Relaxed surfaces of Ir2SnGa2 (P-4c2)

Miller indices refer to the conventional cell with roughly a = 6.0 Å, c = 9.7 Å. A slab's termination, or an adsorbate's site, needn't be the most stable one. Unless it was free, the lattice is the bulk crystal's, which may come from another functional.

A (102) slab (24 Ga, 24 Ir and 12 Sn atoms), relaxed in r2SCAN with the first 24 atoms held:
60
Lattice="5.9004 0 0 0 15.365 0 0 0 25.3648" pbc="T T F"
Ga 2.02 6.888 10.647
Ga 3.88 14.571 10.647
Sn 1.06 3.912 10.939
Sn 4.841 11.595 10.939
Ga 1.413 0.668 11.453
Ga 4.488 8.351 11.453
Ir 2.95 2.46 12.149
Ir 0 6.302 12.149
Ir 2.95 10.143 12.149
Ir 0 13.984 12.149
Ga 3.88 4.719 12.457
Ga 2.02 12.401 12.457
Ir 2.95 6.958 12.937
Ir 2.95 14.641 12.937
Ir 0 3.379 13.251
Ir 0 11.061 13.251
Sn 4.841 1.008 13.36
Sn 1.06 8.691 13.36
Ga 1.413 5.248 14.04
Ga 4.488 12.931 14.04
Ga 2.02 2.357 14.426
Ga 3.88 10.039 14.426
Sn 4.841 7.063 14.717
Sn 1.06 14.745 14.717
Sn 4.505 1.407 7.346
Sn 1.396 9.089 7.346
Ga 1.374 5.218 7.886
Ga 4.526 12.9 7.886
Ir 2.846 7.059 8.399
Ir 3.054 14.742 8.399
Ga 1.884 1.575 8.582
Ir 0.026 3.254 8.607
Ga 4.016 9.258 8.582
Ir 5.874 10.936 8.607
Ir 2.94 3.751 9.098
Ir 2.96 11.433 9.098
Sn 4.787 5.578 9.355
Sn 1.114 13.261 9.355
Ir 5.893 0.246 9.454
Ir 0.007 7.929 9.454
Ga 4.446 2.077 10.282
Ga 1.455 9.759 10.282
Ga 4.452 3.837 15.169
Ga 1.448 11.519 15.169
Ir 0.01 1.718 15.819
Ir 5.89 9.401 15.819
Ir 2.846 5.671 16.01
Ir 3.054 13.354 16.01
Ga 4.058 0.21 16.599
Ga 1.843 7.892 16.599
Ir 3.018 2.499 16.744
Ir 2.882 10.181 16.744
Ir 5.785 6.371 16.982
Ir 0.115 14.054 16.982
Sn 0.978 4.01 17.117
Sn 4.923 11.692 17.117
Ga 1.577 0.591 17.511
Ga 4.324 8.273 17.511
Ga 4.111 4.519 17.843
Ga 1.79 12.202 17.843

A (102) slab (24 Ga, 24 Ir and 12 Sn atoms), relaxed in r2SCAN with the first 22 atoms held:
60
Lattice="5.9004 0 0 0 15.365 0 0 0 25.656" pbc="T T F"
Ga 2.02 2.357 10.939
Ga 3.88 10.039 10.939
Sn 4.841 7.063 11.23
Sn 1.06 14.745 11.23
Ga 4.488 3.819 11.744
Ga 1.413 11.502 11.744
Ir 0 1.77 12.441
Ir 2.95 5.611 12.441
Ir 0 9.452 12.441
Ir 2.95 13.294 12.441
Ga 3.88 0.187 12.748
Ga 2.02 7.869 12.748
Ir 2.95 2.427 13.228
Ir 2.95 10.109 13.228
Ir 0 6.53 13.542
Ir 0 14.212 13.542
Sn 1.06 4.159 13.651
Sn 4.841 11.842 13.651
Ga 1.413 0.716 14.331
Ga 4.488 8.399 14.331
Ga 3.88 5.507 14.717
Ga 2.02 13.19 14.717
Ga 4.115 0.457 7.42
Sn 4.603 12.133 7.516
Sn 1.463 4.557 7.644
Ga 1.074 0.909 8.215
Ga 4.451 8.374 8.191
Ir 2.906 2.404 8.596
Ir 3.041 10.289 8.718
Ga 4.045 4.643 8.834
Ga 1.842 12.507 8.792
Ir 5.783 14.207 8.812
Ir 5.856 6.385 8.897
Ir 2.942 6.807 9.339
Ir 2.87 14.685 9.317
Sn 1.112 8.724 9.522
Ir 0.055 3.359 9.731
Ir 0.008 11.098 9.692
Sn 4.688 1.088 10.103
Ga 4.353 12.906 10.477
Ga 1.42 5.234 10.601
Sn 4.801 2.504 14.903
Sn 1.11 10.154 14.947
Ga 1.328 6.968 15.569
Ga 4.731 14.767 15.838
Ir 5.86 4.772 16.09
Ir 0.025 12.474 16.13
Ir 2.904 1.103 16.353
Ir 3.082 8.696 16.392
Ga 1.781 3.261 16.846
Ir 0.025 1.552 16.938
Ga 4.218 10.84 16.899
Ir 3.133 13.074 16.853
Ir 2.869 5.486 16.994
Ir 0.187 9.193 17.131
Sn 1.258 14.711 17.505
Ga 4.266 3.318 17.558
Sn 4.882 6.948 17.569
Ga 1.693 11.142 17.559
Ga 1.808 7.446 18.194

A (001) slab (32 Ga, 32 Ir and 16 Sn atoms), relaxed in r2SCAN:
80
Lattice="8.3444 0 0 0 8.3444 0 0 0 33.9997" pbc="T T F"
Sn 1.575 0.123 7.182
Sn 6.77 8.222 7.182
Ir 4.172 0 7.903
Ga 3.584 2.255 8.533
Ga 4.761 6.089 8.533
Ir 6.096 2.018 8.581
Ir 2.249 6.327 8.581
Ga 0.137 2.356 8.934
Ga 8.207 5.989 8.934
Ir 0 0 9.802
Ir 4.172 4.172 9.877
Ga 5.683 0.239 10.15
Ga 2.661 8.105 10.15
Ga 6.593 3.732 10.283
Ga 1.752 4.612 10.283
Ir 1.99 2.139 10.529
Ir 6.355 6.206 10.529
Sn 4.188 2.628 12.048
Ir 0 4.172 12.003
Sn 4.157 5.716 12.048
Ir 4.172 0 12.102
Sn 8.272 1.503 12.074
Sn 0.072 6.841 12.074
Ir 6.235 2.083 13.575
Ir 2.109 6.261 13.575
Ga 1.746 3.757 13.714
Ga 6.599 4.588 13.714
Ga 2.41 0.425 13.754
Ga 5.934 7.919 13.754
Ir 4.172 4.172 14.541
Ir 0 0 14.554
Ga 4.573 1.743 15.333
Ga 7.914 2.432 15.317
Ga 0.43 5.912 15.317
Ga 3.771 6.602 15.333
Ir 2.071 2.101 15.536
Ir 6.273 6.244 15.536
Sn 1.506 0.014 17.008
Ir 4.172 0 17.012
Ir 0 4.172 16.987
Sn 2.666 4.186 16.991
Sn 5.678 4.158 16.991
Sn 6.838 8.33 17.008
Ir 6.243 2.072 18.464
Ir 2.101 6.273 18.464
Ga 3.742 1.74 18.683
Ga 0.401 2.43 18.667
Ga 7.943 5.915 18.667
Ga 4.602 6.604 18.683
Ir 4.172 4.172 19.445
Ir 0 0 19.459
Ga 6.583 3.747 20.246
Ga 1.762 4.597 20.246
Ga 5.918 0.415 20.286
Ga 2.426 7.929 20.286
Ir 2.063 2.089 20.425
Ir 6.282 6.256 20.425
Sn 4.1 2.669 21.926
Ir 0 4.172 21.898
Sn 4.244 5.675 21.926
Ir 4.172 0 21.997
Sn 0.015 1.544 21.951
Sn 8.329 6.8 21.951
Ir 6.162 2.034 23.471
Ir 2.182 6.311 23.471
Ga 2.421 0.44 23.716
Ga 5.924 7.905 23.716
Ga 1.511 3.933 23.85
Ga 6.833 4.411 23.85
Ir 0 0 24.123
Ir 4.172 4.172 24.198
Ga 4.31 1.816 25.066
Ga 4.035 6.528 25.066
Ir 1.924 2.155 25.419
Ir 6.421 6.19 25.419
Ga 7.756 1.917 25.466
Ga 0.589 6.427 25.466
Ir 0 4.172 26.097
Sn 5.747 4.049 26.817
Sn 2.597 4.295 26.817

A (113) slab (32 Ga, 32 Ir and 16 Sn atoms), relaxed in r2SCAN with the first 36 atoms held:
80
Lattice="8.3444 0 0 4.1722 15.9213 0 0 0 24.4725" pbc="T T F"
Ir 8.344 9.122 10.383
Ga 10.772 9.94 10.729
Sn 4.172 12.744 10.665
Ga 8.774 1.91 10.784
Ga 10.089 15.3 10.796
Ir 6.258 6.848 10.866
Ga 3.743 7.27 10.85
Sn 2.673 4.322 11.028
Sn 5.671 4.322 11.028
Ir 8.344 4.322 11.028
Ga 3.743 1.374 11.205
Ir 6.258 1.795 11.19
Ga 8.774 6.733 11.272
Ga 5.917 9.265 11.26
Ga 6.599 14.624 11.327
Sn 8.344 11.821 11.391
Ir 4.172 15.443 11.672
Ir 10.431 13.169 12.155
Ir 4.172 10.642 12.317
Ir 10.431 8.116 12.479
Ir 4.172 5.842 12.962
Sn 8.344 9.464 13.243
Ga 6.599 6.66 13.308
Ir 2.086 3.568 13.445
Ga 7.915 3.99 13.429
Ga 5.917 12.02 13.374
Ga 8.774 14.551 13.362
Sn 1.499 1.042 13.606
Ir 4.172 1.042 13.606
Sn 6.846 1.042 13.606
Ga 1.745 5.985 13.839
Ga 3.743 14.015 13.784
Ir 6.258 14.437 13.768
Ga 4.602 3.453 13.85
Ga 10.772 11.344 13.905
Sn 4.172 8.541 13.969
Sn 7.949 15.612 7.364
Sn 9.718 8.032 7.571
Ga 2.329 2.284 7.885
Ga 6.163 2.808 7.94
Ir 4.121 12.503 8.131
Ir 8.337 1.905 8.234
Ir 10.623 10.334 8.315
Ga 6.396 13.359 8.263
Ga 3.924 5.171 8.398
Ga 8.258 10.774 8.411
Sn 4.063 15.166 8.418
Ga 8.718 4.238 8.528
Ir 3.969 7.637 8.455
Sn 6.704 7.768 8.451
Ga 4.7 10.037 8.485
Ga 10.082 12.82 8.454
Ir 5.917 0.427 8.64
Ir 4.193 2.892 9.262
Ir 1.731 6.078 9.261
Ir 2.091 0.431 9.566
Ir 8.312 14.046 9.609
Ir 6.346 11.313 9.76
Ir 8.312 12.166 14.126
Ir 6.272 10.022 14.837
Ir 8.222 7.4 15.004
Ir 6.288 4.78 15.097
Ir 8.327 2.364 15.371
Ga 3.602 0.143 15.832
Ir 6.152 0.188 15.931
Ga 1.781 4.001 15.859
Ga 5.969 2.613 16.152
Sn 4.383 6.067 16.245
Ga 9.964 8.741 16.192
Ga 8.127 10.689 16.222
Ga 4.621 11.274 16.174
Ir 3.935 13.68 16.156
Ga 0.326 0.131 16.335
Ir 10.509 11.141 16.288
Sn 9.655 13.589 16.262
Ga 6.4 8.092 16.396
Sn 6.572 13.596 16.384
Ir 1.916 6.311 16.488
Ir 4.068 8.808 16.492
Sn 7.856 5.495 17.132

A (112) slab (32 Ga, 32 Ir and 16 Sn atoms), relaxed in r2SCAN with the first 32 atoms held:
80
Lattice="8.3444 0 0 0 12.9016 0 0 0 27.976" pbc="T T F"
Ga 4.602 11.793 11.69
Ir 0 2.93 11.933
Sn 1.499 9.381 11.933
Ir 4.172 9.381 11.933
Sn 6.846 9.381 11.933
Ga 4.602 6.969 12.176
Ir 6.258 0.487 12.596
Ir 2.086 6.938 12.596
Ga 1.745 4.491 12.694
Ga 7.915 6.528 12.696
Sn 4.172 1.961 13.076
Ga 6.599 3.935 13.349
Ir 4.172 4.806 13.524
Ir 0 11.257 13.524
Ga 2.427 12.128 13.7
Sn 0 1.201 13.972
Ga 3.743 9.535 14.352
Ga 5.917 11.572 14.355
Ir 2.086 2.675 14.452
Ir 6.258 9.126 14.452
Ga 0.43 9.094 14.872
Ir 4.172 0.232 15.115
Ir 0 6.682 15.115
Sn 2.673 6.682 15.115
Sn 5.671 6.682 15.115
Ga 0.43 4.271 15.358
Ir 6.258 4.239 15.779
Ir 2.086 10.69 15.779
Ga 5.917 1.792 15.876
Ga 3.743 3.83 15.878
Sn 0 12.164 16.258
Ga 2.427 1.237 16.531
Ir 0.1 3.678 7.625
Ga 2.337 4.927 7.611
Ga 5.999 4.266 7.998
Ir 6.399 1.792 8.127
Ga 4.042 2.226 8.118
Ga 0.498 1.392 8.484
Sn 2.678 12.08 8.74
Sn 5.71 12.184 8.653
Ir 0.02 11.901 8.827
Ir 4.278 5.848 8.865
Ga 6.402 7.07 9.136
Ga 0.411 9.513 9.056
Ir 2.145 3.023 9.338
Ir 6.329 9.761 9.449
Ga 4.276 8.394 9.605
Sn 0.097 4.783 9.943
Ga 2.333 6.688 10.103
Ir 0.036 7.551 10.45
Ir 4.164 1.091 10.451
Ga 6.542 2.032 10.542
Sn 4.14 3.982 10.779
Ga 1.751 1.363 11.227
Ga 7.928 12.225 11.183
Ir 6.269 5.372 11.27
Ir 2.097 11.831 11.283
Ir 8.323 2.077 16.562
Ir 4.224 8.479 16.596
Ga 6.659 9.424 16.86
Sn 4.241 11.276 17.092
Ir 2.204 6.345 17.6
Ga 8.082 6.953 17.566
Ir 6.297 0.116 17.739
Ga 2.079 8.935 17.808
Ir 3.984 3.983 18.264
Ga 4.644 6.449 18.28
Ir 0.1 10.49 18.285
Sn 6.624 3.899 18.376
Sn 1.313 4.056 18.418
Ga 4.631 1.563 18.79
Ga 8.187 1 18.896
Ir 2.188 1.669 18.893
Ir 6.336 8.111 18.886
Ga 1.751 12.151 19.214
Ga 6.41 11.032 19.381
Ir 4.19 12.045 19.528
Ir 2.112 9.95 20.099
Sn 0.125 8.358 20.258
Sn 4.468 9.233 20.283
